Relaxed structures: Pm-3m NiAl(110) on R-3c GaF3(10-14)

3 cells of NiAl(110) on 1 of GaF3(10-14), with [1-11] along [1-210]; the film is strained by +1.5% and −2.4% in the plane and +0.2% along its normal. The learned potential PET-MAD placed the film on the substrate, for up to three pairs of terminations. DFT then relaxed up to 6 Å on each side of the interface, with the rest of the substrate held and the rest of the film rigid, and the same atoms of each slab alone.

The interface (18 Al, 42 F, 14 Ga and 18 Ni atoms), relaxed in r2SCAN+rVV10:
92
Lattice="4.8291 0 0 0 7.1002 0 0 0 43.2" pbc="T T F"
F 3.912 1.962 6.689
F 0.884 5.488 6.655
Ga 4.777 1.603 8.143
Ga 0.054 5.149 8.133
F 0.667 3.361 8.241
F 4.177 6.912 8.239
F 1.535 1.047 8.979
F 3.299 4.604 8.98
F 3.895 1.953 9.762
F 0.94 5.499 9.75
Ga 2.387 1.333 10.677
F 1.767 3.12 10.7
Ga 2.441 4.882 10.677
F 3.059 6.668 10.703
F 0.863 0.761 11.606
F 3.971 4.313 11.601
F 3.293 1.643 12.32
F 1.536 5.193 12.32
Ga 0 1.063 13.262
F 0.657 2.838 13.262
Ga 0 4.613 13.262
F 4.172 6.388 13.262
F 1.536 0.483 14.204
F 3.293 4.033 14.204
F 3.951 1.377 14.909
F 0.879 4.927 14.909
Ga 2.415 0.797 15.851
F 1.757 2.572 15.851
Ga 2.415 4.347 15.851
F 3.072 6.122 15.851
F 0.879 0.217 16.793
F 3.951 3.767 16.793
F 3.293 1.111 17.498
F 1.536 4.661 17.498
Ga 0 0.531 18.44
F 0.657 2.306 18.44
Ga 0 4.081 18.44
F 4.172 5.856 18.44
F 3.268 3.493 19.299
F 1.461 7.078 19.505
F 3.904 0.844 20.083
F 0.862 4.406 20.059
Ga 2.436 3.84 20.921
F 1.777 2.069 21.036
F 3.071 5.623 20.969
Ga 2.419 0.293 21.143
F 3.975 3.22 21.82
F 1.029 6.852 22.312
F 1.611 4.218 22.534
F 3.39 0.648 22.751
Ga 0.054 3.638 23.372
F 4.137 5.329 23.493
F 0.769 1.942 23.578
Ga 4.798 0.113 23.938
F 3.542 3.017 24.616
F 1.11 4.177 24.909
Ni 4.668 0.149 26.333
Al 2.248 0.155 26.334
Al 3.764 2.486 26.326
Al 0.66 4.955 26.438
Ni 1.347 2.384 26.639
Ni 3.122 5.023 26.663
Ni 3.022 1.329 28.418
Al 2.22 3.704 28.431
Ni 4.63 3.687 28.367
Ni 1.455 6.103 28.442
Al 0.592 1.295 28.481
Al 3.882 6.125 28.493
Al 3.839 2.526 30.45
Ni 3.035 4.881 30.445
Al 2.24 0.16 30.472
Ni 4.657 0.156 30.508
Ni 1.423 2.53 30.457
Al 0.622 4.882 30.452
Al 0.626 1.338 32.494
Ni 3.041 1.338 32.502
Al 2.236 3.705 32.494
Ni 4.651 3.705 32.502
Ni 1.431 6.072 32.502
Al 3.845 6.072 32.494
Al 2.235 0.156 34.526
Ni 4.649 0.155 34.473
Ni 1.43 2.522 34.473
Al 3.844 2.522 34.526
Al 0.625 4.889 34.526
Ni 3.039 4.889 34.473
Ni 3.04 1.339 36.448
Ni 4.65 3.706 36.448
Ni 1.43 6.072 36.448
Al 0.625 1.341 36.598
Al 2.235 3.708 36.598
Al 3.845 6.074 36.598

The strained slab of Pm-3m NiAl(110) alone (18 Al and 18 Ni atoms), relaxed in r2SCAN+rVV10:
36
Lattice="4.8291 0 0 0 7.1002 0 0 0 24" pbc="T T F"
Al 2.227 0.156 6.851
Al 3.837 2.523 6.851
Al 0.618 4.889 6.851
Ni 4.642 0.156 7.038
Ni 1.422 2.522 7.038
Ni 3.032 4.889 7.038
Al 0.618 1.339 8.946
Al 2.227 3.706 8.946
Al 3.837 6.072 8.946
Ni 3.032 1.339 8.98
Ni 4.642 3.706 8.98
Ni 1.422 6.072 8.98
Al 2.228 0.155 10.983
Ni 4.642 0.155 10.968
Ni 1.423 2.522 10.968
Al 3.838 2.522 10.983
Al 0.618 4.888 10.983
Ni 3.033 4.888 10.968
Al 0.618 1.338 13.003
Ni 3.033 1.338 13.011
Al 2.228 3.705 13.003
Ni 4.643 3.705 13.011
Ni 1.423 6.071 13.011
Al 3.838 6.071 13.003
Al 2.227 0.155 15.035
Ni 4.641 0.155 14.982
Ni 1.422 2.522 14.982
Al 3.836 2.522 15.035
Al 0.617 4.889 15.035
Ni 3.031 4.889 14.982
Ni 3.032 1.339 16.957
Ni 4.642 3.706 16.957
Ni 1.422 6.072 16.957
Al 0.617 1.341 17.107
Al 2.227 3.707 17.107
Al 3.837 6.074 17.107
